Relaxed structures from a DFT study of these cases:
- a 2-atom Au cluster on hydroxylated α-Al2O3(0001), with 15.3 bridging OH per nm²
- a single Au adatom on hydroxylated α-Al2O3(0001), with 15.3 bridging OH per nm²
- a 3-atom Au cluster on hydroxylated α-Al2O3(0001), with 15.3 bridging OH per nm²
- a 4-atom Au cluster on hydroxylated α-Al2O3(0001), with 15.3 bridging OH per nm²
- a 5-atom Au cluster on hydroxylated α-Al2O3(0001), with 15.3 bridging OH per nm²
- a 6-atom Au cluster on hydroxylated α-Al2O3(0001), with 15.3 bridging OH per nm²

They can include metastable forms and reference structures, such as a clean host or a free molecule. Learned potentials proposed many of the starting structures, and made any amorphous part.

A slab (Al49Au6H21O84), relaxed in r2SCAN+rVV10 with the first 35 atoms held:
160
Lattice="12.5758 0 0 -6.2879 10.891 0 0 0 26" pbc="T T F"
Al 0.001 0 2
Al 8.085 1.556 2
Al 3.594 3.112 2
Al -0.897 4.668 2
Al 7.187 6.224 2
Al 2.696 7.78 2
Al -1.796 9.336 2
O 11.002 0.59 2.137
O 1.299 1.069 2.137
O 3.871 1.453 2.137
O 6.511 2.146 2.137
O 9.383 2.625 2.137
O -0.621 3.009 2.137
O 2.019 3.702 2.137
O 4.892 4.181 2.137
O 7.464 4.565 2.137
O -2.472 5.258 2.137
O 0.401 5.737 2.137
O 2.972 6.121 2.137
O 5.612 6.814 2.137
O -4.091 7.293 2.137
O -1.519 7.677 2.137
O 1.121 8.369 2.137
O 3.994 8.848 2.137
O 6.565 9.233 2.137
O -3.37 9.925 2.137
O -0.498 10.404 2.137
O 2.074 10.788 2.137
Al 5.39 1.038 3.002
Al 0.899 2.594 3.002
Al 8.984 4.149 3.002
Al 4.492 5.705 3.002
Al 0.001 7.261 3.002
Al -4.49 8.817 3.002
Al 3.594 10.373 3.002
Al 2.697 0.519 3.28
Al 10.78 2.075 3.279
Al 6.288 3.631 3.279
Al 1.797 5.188 3.281
Al -2.693 6.743 3.28
Al 5.39 8.297 3.28
Al 0.899 9.853 3.28
O 4.275 0.065 4.281
O 6.787 0.559 4.274
O 9.601 0.933 4.279
O -0.215 1.622 4.283
O 2.295 2.114 4.282
O 5.104 2.488 4.277
O 7.868 3.179 4.275
O 10.384 3.671 4.279
O 0.613 4.042 4.284
O 3.376 4.731 4.28
O 5.889 5.226 4.276
O 8.7 5.6 4.279
O -1.114 6.288 4.282
O 1.397 6.781 4.278
O 4.207 7.155 4.277
O 6.972 7.845 4.279
O -3.092 8.339 4.279
O -0.283 8.71 4.279
O 2.479 9.401 4.277
O 4.992 9.898 4.28
O -4.772 10.27 4.278
Al 8.082 1.555 5.143
Al -6.283 10.889 5.141
Al 3.596 3.111 5.154
Al -0.898 4.669 5.155
Al 7.185 6.222 5.151
Al 2.695 7.779 5.151
Al -1.792 9.333 5.156
Al 5.386 1.035 5.611
Al 0.899 2.595 5.612
Al 8.977 4.156 5.607
Al 4.486 5.705 5.611
Al 0 7.26 5.615
Al -4.486 8.814 5.61
Al 3.589 10.375 5.614
O 9.189 2.523 6.45
O 6.563 9.454 6.449
O 8.354 0.12 6.452
O 11.195 0.492 6.48
O 1.112 0.965 6.48
O 3.868 1.676 6.466
O 6.691 2.039 6.456
O -0.621 3.22 6.481
O 2.202 3.588 6.474
O 4.703 4.075 6.465
O 7.461 4.789 6.462
O -2.285 5.143 6.468
O 0.216 5.625 6.471
O 2.965 6.341 6.459
O 5.799 6.698 6.459
O 8.302 7.186 6.465
O -1.519 7.897 6.467
O 1.306 8.257 6.467
O 3.806 8.741 6.454
O -3.183 9.812 6.469
O -0.685 10.295 6.464
Al 2.71 0.515 7.394
Al 10.752 2.086 7.37
Al 6.287 3.631 7.388
Al 1.802 5.186 7.401
Al -2.692 6.739 7.395
Al 5.387 8.286 7.382
Al 0.899 9.851 7.397
Al 8.047 1.573 7.707
Al 3.573 3.132 7.728
Al -0.913 4.689 7.729
Al 7.165 6.243 7.722
Al 2.675 7.795 7.721
Al -1.81 9.351 7.73
Al 6.288 10.881 7.698
O 9.601 1.113 8.534
O 4.219 7.325 8.547
O 6.926 0.447 8.581
O 2.442 1.997 8.614
O 5.112 2.655 8.569
O 7.66 3.094 8.619
O -2.05 3.549 8.59
H 8.41 3.712 8.642
O 0.622 4.204 8.584
O 3.172 4.652 8.633
O 6.038 5.111 8.608
O 8.704 5.768 8.573
O -1.32 6.204 8.634
O 1.549 6.667 8.612
O 6.76 7.765 8.617
O -2.939 8.221 8.616
O -0.272 8.881 8.579
O 2.276 9.319 8.619
O 5.135 9.781 8.564
O -4.758 10.424 8.56
O -2.215 10.877 8.632
H 4.833 0.593 8.654
O -0.354 1.546 8.678
H 0.403 2.172 8.668
H 3.921 5.272 8.66
H -0.57 6.823 8.666
H 7.511 8.381 8.65
H 3.026 9.937 8.663
H 2.823 1.713 9.448
H 6.425 4.835 9.442
H -2.545 7.942 9.447
H 5.413 9.482 9.438
H 7.219 0.218 9.474
H 9.649 1.322 9.476
H 5.286 2.906 9.476
H -1.794 3.329 9.489
H 0.781 4.488 9.485
H 8.856 6.042 9.477
H 1.922 6.431 9.467
H 4.369 7.512 9.482
H -0.085 9.131 9.489
H -4.571 10.581 9.485
Au 11.636 0.894 10.729
Au 2.181 8.782 11.589
Au 9.278 0.53 11.829
Au 4.038 6.991 11.862
Au 4.851 9.485 11.88
Au 0.464 10.714 11.856

A slab (Al49Au6H21O84), relaxed in r2SCAN+rVV10 with the first 35 atoms held:
160
Lattice="12.5758 0 0 -6.2879 10.891 0 0 0 26" pbc="T T F"
Al 0.001 0 2
Al 8.085 1.556 2
Al 3.594 3.112 2
Al -0.897 4.668 2
Al 7.187 6.224 2
Al 2.696 7.78 2
Al -1.796 9.336 2
O 11.002 0.59 2.137
O 1.299 1.069 2.137
O 3.871 1.453 2.137
O 6.511 2.146 2.137
O 9.383 2.625 2.137
O -0.621 3.009 2.137
O 2.019 3.702 2.137
O 4.892 4.181 2.137
O 7.464 4.565 2.137
O -2.472 5.258 2.137
O 0.401 5.737 2.137
O 2.972 6.121 2.137
O 5.612 6.814 2.137
O -4.091 7.293 2.137
O -1.519 7.677 2.137
O 1.121 8.369 2.137
O 3.994 8.848 2.137
O 6.565 9.233 2.137
O -3.37 9.925 2.137
O -0.498 10.404 2.137
O 2.074 10.788 2.137
Al 5.39 1.038 3.002
Al 0.899 2.594 3.002
Al 8.984 4.149 3.002
Al 4.492 5.705 3.002
Al 0.001 7.261 3.002
Al -4.49 8.817 3.002
Al 3.594 10.373 3.002
Al 2.695 0.519 3.28
Al 10.779 2.074 3.281
Al 6.289 3.631 3.282
Al 1.799 5.188 3.28
Al -2.695 6.742 3.28
Al 5.39 8.298 3.282
Al 0.9 9.854 3.281
O 4.276 0.066 4.279
O 6.788 0.559 4.279
O 9.597 0.933 4.279
O -0.216 1.621 4.279
O 2.298 2.115 4.278
O 5.106 2.488 4.28
O 7.869 3.177 4.282
O 10.382 3.672 4.279
O 0.614 4.044 4.278
O 3.378 4.733 4.28
O 5.891 5.226 4.278
O 8.701 5.601 4.281
O -1.115 6.288 4.28
O 1.398 6.782 4.279
O 4.207 7.155 4.279
O 6.971 7.845 4.279
O -3.092 8.341 4.279
O -0.284 8.711 4.279
O 2.478 9.4 4.281
O 4.991 9.894 4.277
O -4.774 10.269 4.28
Al -0.898 4.668 5.142
Al -1.793 9.335 5.143
Al 8.086 1.554 5.156
Al 3.595 3.112 5.152
Al 7.186 6.223 5.152
Al 2.697 7.778 5.155
Al 6.285 10.888 5.151
Al 5.391 1.039 5.609
Al 0.898 2.595 5.608
Al 8.979 4.149 5.616
Al 4.49 5.705 5.615
Al 0.002 7.26 5.61
Al -4.495 8.821 5.614
Al 3.588 10.37 5.615
O 8.359 0.121 6.467
O 11.184 0.474 6.467
O 1.107 0.964 6.46
O 3.868 1.673 6.466
O 6.695 2.034 6.468
O 9.199 2.52 6.47
O -0.626 3.225 6.459
O 2.205 3.591 6.463
O 4.707 4.073 6.468
O 7.463 4.789 6.466
O -2.287 5.144 6.479
O 0.215 5.625 6.464
O 2.97 6.343 6.465
O 5.796 6.7 6.466
O 8.297 7.189 6.46
O -1.526 7.888 6.459
O 1.306 8.256 6.465
O 3.809 8.741 6.467
O 6.563 9.457 6.463
O -3.18 9.823 6.471
O -0.685 10.295 6.466
Al 2.677 0.532 7.372
Al 10.776 2.062 7.392
Al 6.293 3.629 7.398
Al 1.806 5.185 7.395
Al -2.71 6.743 7.385
Al 5.392 8.295 7.396
Al 0.908 9.851 7.402
Al 12.552 0.014 7.726
Al 8.063 1.575 7.731
Al 3.576 3.138 7.727
Al -0.902 4.652 7.699
Al 7.161 6.241 7.724
Al 2.676 7.8 7.728
Al -1.804 9.336 7.704
O -0.273 8.873 8.547
O 4.127 0.028 8.614
O 6.92 0.448 8.598
H 4.886 0.649 8.569
O 9.604 1.103 8.571
O -0.423 1.54 8.62
O 2.432 2.008 8.584
H 0.334 2.151 8.64
O 5.112 2.648 8.568
O 7.659 3.094 8.629
O -2.032 3.561 8.628
O 0.63 4.205 8.565
O 3.169 4.655 8.627
O 6.036 5.11 8.605
O 8.708 5.785 8.578
O -1.27 6.196 8.616
O 1.532 6.672 8.599
H -0.515 6.819 8.617
O 4.214 7.321 8.569
O 6.763 7.763 8.622
O -2.943 8.232 8.581
O 2.272 9.32 8.626
O 5.143 9.778 8.61
O -4.754 10.445 8.559
H 8.407 3.712 8.678
H 3.918 5.274 8.662
H 7.516 8.376 8.653
H 3.022 9.936 8.664
H -1.63 3.244 9.442
H 7.214 0.183 9.473
H 9.766 1.328 9.487
H 2.692 1.792 9.485
H 5.284 2.858 9.487
H 0.794 4.425 9.483
H 6.387 4.854 9.462
H 8.82 6.07 9.493
H 1.859 6.423 9.467
H 4.387 7.543 9.484
H -2.682 8.048 9.495
H -0.153 9.006 9.495
H 5.499 9.509 9.461
H -4.611 10.618 9.495
Au -2.485 10.668 10.841
Au -1.738 5.937 10.874
Au -1.397 8.41 11.635
Au -2.88 6.67 13.077
Au -3.297 9.624 13.065
Au -4.304 7.981 14.809

A slab (Al49Au6H21O84), relaxed in PBEsol with the first 35 atoms held:
160
Lattice="12.5758 0 0 -6.2879 10.891 0 0 0 26" pbc="T T F"
Al 0.001 0 2
Al 8.085 1.556 2
Al 3.594 3.112 2
Al -0.897 4.668 2
Al 7.187 6.224 2
Al 2.696 7.78 2
Al -1.796 9.336 2
O 11.002 0.59 2.137
O 1.299 1.069 2.137
O 3.871 1.453 2.137
O 6.511 2.146 2.137
O 9.383 2.625 2.137
O -0.621 3.009 2.137
O 2.019 3.702 2.137
O 4.892 4.181 2.137
O 7.464 4.565 2.137
O -2.472 5.258 2.137
O 0.401 5.737 2.137
O 2.972 6.121 2.137
O 5.612 6.814 2.137
O -4.091 7.293 2.137
O -1.519 7.677 2.137
O 1.121 8.369 2.137
O 3.994 8.848 2.137
O 6.565 9.233 2.137
O -3.37 9.925 2.137
O -0.498 10.404 2.137
O 2.074 10.788 2.137
Al 5.39 1.038 3.002
Al 0.899 2.594 3.002
Al 8.984 4.149 3.002
Al 4.492 5.705 3.002
Al 0.001 7.261 3.002
Al -4.49 8.817 3.002
Al 3.594 10.373 3.002
Al 2.695 0.519 3.291
Al 10.78 2.076 3.294
Al 6.289 3.631 3.293
Al 1.797 5.186 3.292
Al -2.694 6.742 3.293
Al 5.392 8.298 3.292
Al 0.898 9.855 3.292
O 4.274 0.069 4.285
O 6.79 0.557 4.29
O 9.598 0.931 4.293
O -0.219 1.622 4.289
O 2.295 2.112 4.285
O 5.109 2.489 4.288
O 7.867 3.179 4.292
O 10.379 3.668 4.288
O 0.616 4.044 4.286
O 3.377 4.736 4.288
O 5.89 5.225 4.288
O 8.702 5.599 4.288
O -1.116 6.292 4.288
O 1.397 6.784 4.29
O 4.213 7.159 4.288
O 6.968 7.846 4.29
O -3.095 8.336 4.284
O -0.278 8.712 4.291
O 2.478 9.403 4.293
O 4.989 9.891 4.292
O -4.775 10.267 4.286
Al 8.084 1.557 5.168
Al 3.592 3.111 5.164
Al -0.898 4.668 5.164
Al 7.191 6.221 5.168
Al 2.698 7.777 5.155
Al -1.799 9.334 5.158
Al -6.286 10.89 5.165
Al 5.383 1.044 5.62
Al 0.892 2.594 5.623
Al 8.982 4.149 5.628
Al 4.495 5.702 5.623
Al -0.004 7.263 5.629
Al -4.496 8.814 5.623
Al 3.593 10.373 5.624
O 8.362 0.108 6.501
O 11.184 0.475 6.492
O 1.109 0.963 6.481
O 3.867 1.679 6.478
O 6.698 2.029 6.488
O 9.198 2.513 6.49
O -0.629 3.23 6.475
O 2.204 3.588 6.479
O 4.709 4.074 6.483
O 7.463 4.786 6.486
O -2.289 5.146 6.49
O 0.213 5.628 6.476
O 2.968 6.342 6.469
O 5.799 6.699 6.489
O 8.297 7.183 6.483
O -1.529 7.899 6.473
O 1.315 8.273 6.503
O 3.806 8.744 6.5
O 6.562 9.457 6.482
O -3.191 9.818 6.475
O -0.695 10.301 6.47
Al 2.693 0.52 7.405
Al 10.784 2.072 7.418
Al 6.29 3.628 7.415
Al 1.793 5.174 7.411
Al -2.698 6.74 7.42
Al 5.404 8.295 7.412
Al 0.867 9.866 7.392
Al 3.57 3.133 7.749
Al -0.919 4.68 7.748
Al 2.695 7.769 7.728
Al -1.837 9.353 7.74
Al 12.553 0.022 7.753
Al 8.068 1.577 7.758
Al 7.17 6.24 7.759
O 6.922 0.435 8.62
O 9.608 1.074 8.612
O 2.44 1.995 8.641
O 5.114 2.64 8.6
O 10.524 3.549 8.646
O 0.626 4.196 8.58
O 3.171 4.661 8.648
O 8.712 5.755 8.612
O 1.528 6.672 8.597
O 4.23 7.293 8.585
O -2.971 8.225 8.614
O -0.277 8.876 8.56
O 5.13 9.773 8.646
O -4.767 10.421 8.595
O -2.221 10.885 8.648
H 4.831 0.619 8.659
O -0.417 1.549 8.661
H 0.344 2.179 8.672
O 7.668 3.101 8.666
H 8.43 3.729 8.685
O 6.041 5.104 8.654
H 3.931 5.289 8.671
O -1.312 6.212 8.656
H -0.548 6.839 8.677
O 6.771 7.776 8.661
H 7.545 8.391 8.667
O 2.357 9.337 8.719
H 3.125 9.976 8.7
H 2.882 1.68 9.447
H 7.217 0.177 9.509
H 9.77 1.397 9.51
H 5.267 2.95 9.503
H -1.624 3.281 9.479
H 0.771 4.39 9.529
H 6.493 4.791 9.456
H 8.9 6.045 9.522
H 1.823 6.362 9.478
H 4.41 7.492 9.515
H -2.668 7.984 9.516
H -0.209 9.064 9.52
H 5.566 9.451 9.454
H -4.594 10.712 9.501
Au 1.767 8.709 10.738
Au -1.317 5.721 11.533
Au 0.528 3.944 11.916
Au 1.313 6.435 11.941
Au -3.07 7.598 11.888
Au -0.56 8.34 11.89

A slab (Al49Au6H21O84), relaxed in rev-vdW-DF2 with the first 35 atoms held:
160
Lattice="12.5758 0 0 -6.2879 10.891 0 0 0 26" pbc="T T F"
Al 0.001 0 2
Al 8.085 1.556 2
Al 3.594 3.112 2
Al -0.897 4.668 2
Al 7.187 6.224 2
Al 2.696 7.78 2
Al -1.796 9.336 2
O 11.002 0.59 2.137
O 1.299 1.069 2.137
O 3.871 1.453 2.137
O 6.511 2.146 2.137
O 9.383 2.625 2.137
O -0.621 3.009 2.137
O 2.019 3.702 2.137
O 4.892 4.181 2.137
O 7.464 4.565 2.137
O -2.472 5.258 2.137
O 0.401 5.737 2.137
O 2.972 6.121 2.137
O 5.612 6.814 2.137
O -4.091 7.293 2.137
O -1.519 7.677 2.137
O 1.121 8.369 2.137
O 3.994 8.848 2.137
O 6.565 9.233 2.137
O -3.37 9.925 2.137
O -0.498 10.404 2.137
O 2.074 10.788 2.137
Al 5.39 1.038 3.002
Al 0.899 2.594 3.002
Al 8.984 4.149 3.002
Al 4.492 5.705 3.002
Al 0.001 7.261 3.002
Al -4.49 8.817 3.002
Al 3.594 10.373 3.002
Al 2.695 0.519 3.3
Al 10.78 2.075 3.302
Al 6.289 3.631 3.301
Al 1.797 5.186 3.3
Al -2.694 6.742 3.301
Al 5.392 8.298 3.301
Al 0.898 9.855 3.3
O 4.273 0.068 4.295
O 6.792 0.557 4.299
O 9.597 0.932 4.304
O -0.22 1.62 4.3
O 2.297 2.112 4.296
O 5.108 2.49 4.298
O 7.867 3.177 4.302
O 10.381 3.668 4.298
O 0.616 4.045 4.295
O 3.376 4.735 4.298
O 5.892 5.225 4.298
O 8.701 5.6 4.298
O -1.116 6.29 4.296
O 1.399 6.784 4.299
O 4.212 7.16 4.298
O 6.968 7.845 4.3
O -3.094 8.336 4.294
O -0.279 8.714 4.3
O 2.478 9.402 4.303
O 4.99 9.891 4.302
O -4.776 10.269 4.296
Al 8.084 1.557 5.182
Al 3.592 3.111 5.179
Al -0.898 4.668 5.177
Al 7.191 6.221 5.183
Al 2.699 7.777 5.17
Al -1.799 9.334 5.172
Al -6.285 10.89 5.181
Al 5.384 1.044 5.637
Al 0.893 2.593 5.64
Al 8.982 4.148 5.645
Al 4.495 5.702 5.64
Al -0.004 7.263 5.644
Al -4.495 8.814 5.64
Al 3.593 10.373 5.642
O 8.362 0.106 6.522
O 11.183 0.477 6.513
O 1.112 0.963 6.504
O 3.867 1.676 6.501
O 6.697 2.032 6.508
O 9.2 2.513 6.511
O -0.629 3.228 6.496
O 2.205 3.589 6.498
O 4.711 4.074 6.505
O 7.463 4.784 6.507
O -2.289 5.146 6.508
O 0.215 5.629 6.494
O 2.968 6.341 6.49
O 5.798 6.701 6.508
O 8.299 7.183 6.503
O -1.528 7.897 6.493
O 1.314 8.273 6.52
O 3.808 8.744 6.521
O 6.562 9.454 6.505
O -3.191 9.82 6.495
O -0.691 10.301 6.491
Al 2.694 0.519 7.435
Al 10.785 2.073 7.446
Al 6.291 3.627 7.443
Al 1.794 5.175 7.434
Al -2.695 6.74 7.445
Al 5.405 8.294 7.441
Al 0.869 9.864 7.419
Al 12.555 0.022 7.781
Al 8.069 1.577 7.784
Al 3.571 3.133 7.776
Al -0.918 4.681 7.772
Al 7.171 6.239 7.784
Al 2.694 7.77 7.754
Al -1.835 9.352 7.764
O 6.92 0.439 8.648
O 9.608 1.078 8.643
O 5.113 2.641 8.631
O 0.628 4.197 8.604
O 8.713 5.755 8.638
O 1.526 6.675 8.626
O 4.228 7.296 8.617
O -2.971 8.228 8.638
O -0.277 8.875 8.591
O -4.767 10.422 8.628
H 4.83 0.613 8.704
O -0.416 1.547 8.692
O 2.433 2.002 8.667
H 0.344 2.174 8.714
O 7.668 3.098 8.697
O 10.519 3.557 8.671
H 8.428 3.724 8.729
O 3.172 4.659 8.68
O 6.035 5.11 8.68
H 3.931 5.283 8.713
O -1.308 6.212 8.683
H -0.546 6.836 8.713
O 6.774 7.771 8.692
H 7.544 8.386 8.71
O 2.351 9.333 8.745
O 5.127 9.778 8.675
H 3.118 9.968 8.73
O -2.218 10.88 8.681
H 2.828 1.719 9.508
H 5.267 2.921 9.545
H -1.673 3.31 9.529
H 6.442 4.826 9.514
H 1.799 6.379 9.516
H -2.697 8.008 9.55
H -0.213 9.06 9.548
H 5.52 9.486 9.513
H -4.594 10.682 9.543
H 7.18 0.211 9.554
H 9.769 1.372 9.551
H 0.782 4.369 9.551
H 8.892 6.02 9.555
H 4.412 7.467 9.551
Au 1.794 8.735 10.837
Au -1.359 5.71 11.635
Au 0.509 3.901 11.981
Au 1.318 6.422 12.027
Au -3.12 7.632 11.97
Au -0.57 8.367 11.984

A slab (Al49Au6H21O84), relaxed in PBEsol with the first 35 atoms held:
160
Lattice="12.5758 0 0 -6.2879 10.891 0 0 0 26" pbc="T T F"
Al 0.001 0 2
Al 8.085 1.556 2
Al 3.594 3.112 2
Al -0.897 4.668 2
Al 7.187 6.224 2
Al 2.696 7.78 2
Al -1.796 9.336 2
O 11.002 0.59 2.137
O 1.299 1.069 2.137
O 3.871 1.453 2.137
O 6.511 2.146 2.137
O 9.383 2.625 2.137
O -0.621 3.009 2.137
O 2.019 3.702 2.137
O 4.892 4.181 2.137
O 7.464 4.565 2.137
O -2.472 5.258 2.137
O 0.401 5.737 2.137
O 2.972 6.121 2.137
O 5.612 6.814 2.137
O -4.091 7.293 2.137
O -1.519 7.677 2.137
O 1.121 8.369 2.137
O 3.994 8.848 2.137
O 6.565 9.233 2.137
O -3.37 9.925 2.137
O -0.498 10.404 2.137
O 2.074 10.788 2.137
Al 5.39 1.038 3.002
Al 0.899 2.594 3.002
Al 8.984 4.149 3.002
Al 4.492 5.705 3.002
Al 0.001 7.261 3.002
Al -4.49 8.817 3.002
Al 3.594 10.373 3.002
Al 2.695 0.519 3.292
Al 10.779 2.074 3.293
Al 6.289 3.631 3.294
Al 1.799 5.188 3.292
Al -2.695 6.742 3.292
Al 5.39 8.298 3.293
Al 0.9 9.854 3.293
O 4.275 0.068 4.29
O 6.787 0.556 4.289
O 9.599 0.933 4.289
O -0.218 1.623 4.288
O 2.297 2.113 4.288
O 5.109 2.487 4.289
O 7.868 3.179 4.292
O 10.38 3.67 4.289
O 0.618 4.045 4.287
O 3.376 4.735 4.289
O 5.89 5.224 4.287
O 8.704 5.6 4.29
O -1.116 6.29 4.29
O 1.396 6.779 4.288
O 4.21 7.155 4.288
O 6.97 7.848 4.289
O -3.093 8.339 4.289
O -0.281 8.711 4.289
O 2.477 9.402 4.29
O 4.99 9.892 4.286
O -4.771 10.269 4.29
Al 8.086 1.554 5.168
Al 3.596 3.112 5.165
Al -0.897 4.668 5.156
Al 7.187 6.223 5.165
Al 2.697 7.777 5.167
Al -1.793 9.335 5.158
Al 6.285 10.888 5.164
Al 5.39 1.038 5.622
Al 0.897 2.594 5.619
Al 8.98 4.149 5.628
Al 4.489 5.705 5.626
Al 0.002 7.26 5.623
Al -4.494 8.821 5.626
Al 3.587 10.37 5.627
O 8.358 0.122 6.484
O 11.184 0.473 6.486
O 1.104 0.964 6.477
O 3.868 1.672 6.485
O 6.695 2.033 6.487
O 9.199 2.52 6.488
O -0.627 3.226 6.474
O 2.206 3.59 6.481
O 4.708 4.071 6.485
O 7.463 4.79 6.483
O -2.284 5.146 6.501
O 0.214 5.626 6.486
O 2.969 6.344 6.481
O 5.796 6.7 6.484
O 8.296 7.188 6.479
O -1.527 7.886 6.479
O 1.305 8.257 6.486
O 3.809 8.74 6.484
O 6.562 9.458 6.479
O -3.177 9.825 6.491
O -0.686 10.294 6.49
Al 2.675 0.533 7.392
Al 10.776 2.061 7.411
Al 6.293 3.629 7.416
Al 1.807 5.185 7.414
Al -2.712 6.743 7.41
Al 5.391 8.294 7.414
Al 0.908 9.851 7.428
Al -0.903 4.65 7.728
Al -1.806 9.336 7.733
Al 12.551 0.014 7.755
Al 8.062 1.575 7.757
Al 3.575 3.138 7.754
Al 7.158 6.241 7.753
Al 2.675 7.801 7.754
O 6.913 0.445 8.631
H 4.903 0.673 8.605
O 9.607 1.086 8.599
O 2.421 2.005 8.614
O 5.117 2.629 8.593
O 0.635 4.187 8.591
O 6.03 5.104 8.641
O 8.712 5.766 8.604
O 1.528 6.666 8.633
O 4.217 7.303 8.596
O -2.952 8.228 8.614
O -0.271 8.854 8.579
O 5.137 9.772 8.646
O -4.749 10.428 8.581
O 4.134 0.038 8.655
O -0.419 1.549 8.651
H 0.354 2.164 8.658
O 7.664 3.103 8.66
O -2.036 3.554 8.663
H 8.424 3.73 8.691
O 3.175 4.663 8.658
H 3.937 5.291 8.679
O -1.261 6.197 8.665
H -0.494 6.834 8.651
O 6.766 7.772 8.651
H 7.535 8.391 8.662
O 2.279 9.329 8.658
H 3.042 9.954 8.681
H -1.581 3.204 9.449
H 7.258 0.145 9.488
H 9.769 1.353 9.514
H 2.723 1.753 9.506
H 5.29 2.875 9.513
H 0.794 4.446 9.51
H 6.437 4.811 9.473
H 8.853 6.064 9.525
H 1.913 6.382 9.478
H 4.39 7.567 9.51
H -2.665 8.039 9.536
H -0.186 9.012 9.54
H 5.551 9.467 9.47
H -4.573 10.609 9.523
Au -1.766 6.024 10.889
Au -2.533 10.717 10.855
Au -1.42 8.485 11.656
Au -2.871 6.765 13.107
Au -3.297 9.682 13.097
Au -4.243 8.059 14.882

A slab (Al49Au6H21O84), relaxed in rev-vdW-DF2 with the first 35 atoms held:
160
Lattice="12.5758 0 0 -6.2879 10.891 0 0 0 26" pbc="T T F"
Al 0.001 0 2
Al 8.085 1.556 2
Al 3.594 3.112 2
Al -0.897 4.668 2
Al 7.187 6.224 2
Al 2.696 7.78 2
Al -1.796 9.336 2
O 11.002 0.59 2.137
O 1.299 1.069 2.137
O 3.871 1.453 2.137
O 6.511 2.146 2.137
O 9.383 2.625 2.137
O -0.621 3.009 2.137
O 2.019 3.702 2.137
O 4.892 4.181 2.137
O 7.464 4.565 2.137
O -2.472 5.258 2.137
O 0.401 5.737 2.137
O 2.972 6.121 2.137
O 5.612 6.814 2.137
O -4.091 7.293 2.137
O -1.519 7.677 2.137
O 1.121 8.369 2.137
O 3.994 8.848 2.137
O 6.565 9.233 2.137
O -3.37 9.925 2.137
O -0.498 10.404 2.137
O 2.074 10.788 2.137
Al 5.39 1.038 3.002
Al 0.899 2.594 3.002
Al 8.984 4.149 3.002
Al 4.492 5.705 3.002
Al 0.001 7.261 3.002
Al -4.49 8.817 3.002
Al 3.594 10.373 3.002
Al 2.695 0.519 3.3
Al 10.779 2.074 3.301
Al 6.289 3.631 3.302
Al 1.798 5.187 3.3
Al -2.695 6.743 3.3
Al 5.39 8.298 3.301
Al 0.9 9.854 3.3
O 4.274 0.067 4.299
O 6.788 0.556 4.299
O 9.599 0.934 4.299
O -0.219 1.622 4.299
O 2.298 2.112 4.298
O 5.107 2.489 4.299
O 7.867 3.178 4.302
O 10.382 3.669 4.299
O 0.616 4.045 4.297
O 3.376 4.734 4.3
O 5.891 5.224 4.297
O 8.703 5.601 4.3
O -1.117 6.29 4.3
O 1.398 6.779 4.298
O 4.21 7.157 4.298
O 6.968 7.847 4.299
O -3.092 8.338 4.298
O -0.281 8.713 4.298
O 2.476 9.401 4.3
O 4.991 9.891 4.297
O -4.772 10.27 4.3
Al 8.086 1.554 5.183
Al 3.595 3.112 5.18
Al -0.898 4.668 5.17
Al 7.187 6.223 5.179
Al 2.697 7.777 5.181
Al -1.793 9.335 5.171
Al 6.285 10.888 5.178
Al 5.39 1.039 5.638
Al 0.897 2.594 5.636
Al 8.979 4.149 5.644
Al 4.49 5.705 5.643
Al 0.002 7.259 5.639
Al -4.494 8.82 5.642
Al 3.587 10.37 5.643
O 8.356 0.119 6.505
O 11.183 0.474 6.506
O 1.109 0.963 6.498
O 3.867 1.671 6.507
O 6.694 2.034 6.508
O 9.2 2.519 6.509
O -0.627 3.224 6.498
O 2.204 3.591 6.502
O 4.71 4.072 6.506
O 7.462 4.788 6.504
O -2.287 5.146 6.518
O 0.215 5.626 6.506
O 2.969 6.342 6.504
O 5.796 6.702 6.504
O 8.299 7.187 6.499
O -1.527 7.886 6.5
O 1.305 8.258 6.503
O 3.81 8.74 6.505
O 6.561 9.455 6.501
O -3.18 9.826 6.51
O -0.686 10.297 6.509
Al 2.677 0.531 7.421
Al 10.776 2.061 7.437
Al 6.294 3.629 7.444
Al 1.806 5.185 7.441
Al -2.71 6.742 7.435
Al 5.392 8.294 7.444
Al 0.907 9.85 7.449
Al 12.551 0.014 7.779
Al 8.062 1.575 7.784
Al 3.575 3.139 7.78
Al -0.904 4.653 7.753
Al 7.16 6.241 7.777
Al 2.675 7.801 7.78
Al -1.807 9.336 7.758
H 4.899 0.662 8.64
O 9.607 1.088 8.629
O 2.416 2.012 8.639
O 5.115 2.634 8.624
O 0.633 4.191 8.621
O 8.709 5.769 8.634
O 4.216 7.307 8.627
O -2.952 8.231 8.645
O -0.271 8.857 8.604
O -4.753 10.429 8.615
O 4.132 0.031 8.681
O 6.908 0.449 8.656
O -0.419 1.545 8.682
H 0.348 2.163 8.701
O 7.664 3.099 8.692
O -2.045 3.56 8.685
H 8.422 3.724 8.739
O 3.175 4.662 8.688
O 6.025 5.11 8.666
H 3.934 5.288 8.721
O -1.264 6.2 8.684
O 1.521 6.672 8.658
H -0.5 6.831 8.686
O 6.77 7.769 8.683
H 7.534 8.389 8.708
O 2.277 9.326 8.688
O 5.132 9.778 8.672
H 3.037 9.949 8.724
H 7.218 0.176 9.535
H 2.689 1.789 9.546
H -1.632 3.236 9.504
H 0.796 4.421 9.547
H 6.391 4.845 9.526
H 1.862 6.415 9.53
H 4.388 7.542 9.55
H 5.503 9.502 9.525
H 9.768 1.327 9.553
H 5.286 2.856 9.551
H 8.828 6.058 9.558
H -2.674 8.043 9.565
H -0.157 9.002 9.561
H -4.605 10.612 9.559
Au -2.496 10.696 10.93
Au -1.734 5.939 10.963
Au -1.39 8.427 11.746
Au -2.895 6.672 13.185
Au -3.319 9.641 13.174
Au -4.34 7.986 14.935
